Relaxed structures: Ru(0001) on HfO2(−111) (baddeleyite structure)

The metal film is strained to fit the substrate, and the learned potential PET-MAD placed it. DFT then relaxed the substrate's upper half and the film's two nearest planes, with the rest of the film rigid.

The substrate's slab alone (12 Hf and 24 O atoms), relaxed in r2SCAN+rVV10:
36
Lattice="6.7021 0 0 3.222 6.5133 0 0 0 27.9264" pbc="T T F"
O 1.703 1.589 5.5
O 4.651 2.442 5.941
O 3.186 5.781 6.031
Hf 6.648 1.502 6.378
O 6.795 3.618 6.38
Hf 4.805 4.388 6.647
O 6.168 5.974 6.684
Hf 3.057 1.513 6.936
Hf 8.106 5.097 6.925
O 2.854 3.661 7.434
O 5.052 0.548 7.64
O 1.117 1.445 7.983
O 5.04 4.091 8.615
O 7.821 4.788 8.985
O 3.332 1.727 9.221
Hf 3.088 3.913 9.527
O 3.292 5.942 9.63
Hf 4.828 0.315 9.787
Hf 1.358 0.984 9.957
O 6.114 1.894 10.105
Hf 6.303 3.931 10.23
O 6.098 6.084 10.524
O 1.585 3.031 10.762
O 4.362 3.739 11.138
O 8.297 6.378 11.766
O 1.143 0.753 12.1
O 6.553 4.163 12.324
Hf 8.009 2.723 12.814
Hf 6.361 6.307 12.821
O 3.243 1.847 13.067
Hf 4.604 3.433 13.105
O 2.615 4.203 13.366
Hf 9.47 6.32 13.368
O 6.228 2.035 13.71
O 4.759 5.381 13.813
O 7.714 6.234 14.253

The strained film alone (28 Ru atoms), relaxed in r2SCAN+rVV10:
28
Lattice="6.7021 0 0 3.222 6.5133 0 0 0 27.9264" pbc="T T F"
Ru 2.439 0.817 16.48
Ru 4.814 1.747 16.48
Ru 7.19 2.677 16.48
Ru 2.863 3.608 16.48
Ru 5.238 4.538 16.48
Ru 7.613 5.469 16.48
Ru 3.286 6.399 16.48
Ru 5.284 0.243 18.537
Ru 0.957 1.173 18.537
Ru 3.332 2.104 18.537
Ru 5.708 3.034 18.537
Ru 8.083 3.965 18.537
Ru 3.756 4.895 18.537
Ru 6.131 5.826 18.537
Ru 2.449 0.825 20.673
Ru 4.825 1.755 20.673
Ru 7.2 2.686 20.673
Ru 2.873 3.616 20.673
Ru 5.248 4.547 20.673
Ru 7.623 5.477 20.673
Ru 3.296 6.408 20.673
Ru 5.334 0.205 22.801
Ru 1.007 1.135 22.801
Ru 3.382 2.066 22.801
Ru 5.757 2.996 22.801
Ru 8.133 3.926 22.801
Ru 3.806 4.857 22.801
Ru 6.181 5.787 22.801
